Relaxed crystal structures

Nb11Pt5 (I-42m), relaxed in r2SCAN:
{"group": "I-42m", "cell": {"a": 7.262, "c": 10.365}, "sites": [["Pt", "2a", 0, 0, 0], ["Nb", "2b", 0, 0, 0.5], ["Nb", "4e", 0, 0, 0.2564], ["Pt", "8i", 0.2568, 0.2568, 0.8733], ["Nb", "16j", 0.3685, 0.1176, 0.1213]]}

Nb5Pt3 (Pmn21), relaxed in r2SCAN:
{"group": "Pmn2_1", "cell": {"a": 5.082, "b": 7.26, "c": 7.307}, "sites": [["Pt", "2a", 0, 0.0116, 0], ["Pt", "2a", 0, 0.5051, 0.5069], ["Pt", "2a", 0, 0.1245, 0.6277], ["Nb", "2a", 0, 0.8785, 0.3608], ["Nb", "2a", 0, 0.3808, 0.882], ["Nb", "2a", 0, 0.6288, 0.1231], ["Nb", "4b", 0.2499, 0.2458, 0.2627]]}

Nb5Pt3 (C2), relaxed in r2SCAN:
{"group": "I2", "cell": {"a": 7.243, "b": 7.286, "c": 10.265, "beta": 91.43}, "sites": [["Pt", "4c", 0.744, 0.0068, 0.8696], ["Pt", "4c", 0.2484, 0.4973, 0.8853], ["Pt", "4c", 0.8594, 0.8681, 0.1347], ["Nb", "4c", 0.1337, 0.6339, 0.1154], ["Nb", "4c", 0.3749, 0.3843, 0.1311], ["Nb", "4c", 0.6221, 0.1397, 0.1263], ["Nb", "2a", 0, 0.222, 0], ["Nb", "4c", 0.9895, 0.245, 0.2502], ["Nb", "2b", 0, 0.2619, 0.5]]}

Nb13Pt3 (Fm-3), relaxed in r2SCAN:
{"group": "Fm-3", "cell": {"a": 10.396}, "sites": [["Nb", "4a", 0, 0, 0], ["Pt", "4b", 0.5, 0.5, 0.5], ["Pt", "8c", 0.25, 0.25, 0.25], ["Nb", "48h", 0, 0.2498, 0.1247]]}

Nb7Pt (F4132), relaxed in r2SCAN:
{"group": "F4_132", "cell": {"a": 10.442}, "sites": [["Nb", "8a", 0, 0, 0], ["Pt", "8b", 0.5, 0.5, 0.5], ["Nb", "48g", 0.125, -0.0018, 0.2518]]}

Nb3Pt (Cm), relaxed in r2SCAN:
{"group": "Im", "cell": {"a": 7.349, "b": 10.343, "c": 7.29, "beta": 89.33}, "sites": [["Pt", "2a", 0.01, 0, 0.99], ["Nb", "2a", 0.2625, 0, 0.2489], ["Nb", "2a", 0.7508, 0, 0.7412], ["Nb", "2a", 0.5084, 0, 0.4947], ["Nb", "2a", 0.1265, 0, 0.6145], ["Pt", "2a", 0.632, 0, 0.1189], ["Pt", "4b", 0.1351, 0.2552, 0.1224], ["Nb", "4b", 0.3766, 0.1247, 0.8757], ["Nb", "4b", 0.8899, 0.1258, 0.3611], ["Nb", "4b", 0.0121, 0.2487, 0.7482], ["Nb", "4b", 0.7604, 0.2476, 0.0008]]}

Nb2Pt (Cmmm), relaxed in r2SCAN:
{"group": "Cmmm", "cell": {"a": 5.209, "b": 19.167, "c": 5.12}, "sites": [["Pt", "2a", 0, 0, 0], ["Pt", "4j", 0, 0.374, 0.5], ["Pt", "4f", 0.25, 0.25, 0.5], ["Nb", "8n", 0, 0.1378, 0.2431], ["Nb", "4i", 0, 0.4323, 0], ["Nb", "4i", 0, 0.2891, 0], ["Nb", "4h", 0.2495, 0, 0.5]]}

Nb5Pt3 (Fmmm), relaxed in r2SCAN:
{"group": "Fmmm", "cell": {"a": 10.181, "b": 10.218, "c": 10.394}, "sites": [["Pt", "8i", 0, 0, 0.1291], ["Nb", "8i", 0, 0, 0.3745], ["Pt", "8h", 0, 0.2625, 0], ["Pt", "8d", 0.25, 0, 0.25], ["Nb", "16o", 0.2364, 0.125, 0], ["Nb", "16l", 0.1266, 0.25, 0.25]]}

Nb5Pt3 (C2), relaxed in PBE:
{"group": "I2", "cell": {"a": 7.275, "b": 7.316, "c": 10.31, "beta": 91.41}, "sites": [["Pt", "4c", 0.7438, 0.0068, 0.8695], ["Pt", "4c", 0.2485, 0.4969, 0.8855], ["Pt", "4c", 0.8596, 0.8682, 0.1344], ["Nb", "4c", 0.1338, 0.6338, 0.1157], ["Nb", "4c", 0.375, 0.3837, 0.1312], ["Nb", "4c", 0.6219, 0.1388, 0.1263], ["Nb", "2a", 0, 0.2229, 0], ["Nb", "4c", 0.9894, 0.2445, 0.2503], ["Nb", "2b", 0, 0.2619, 0.5]]}
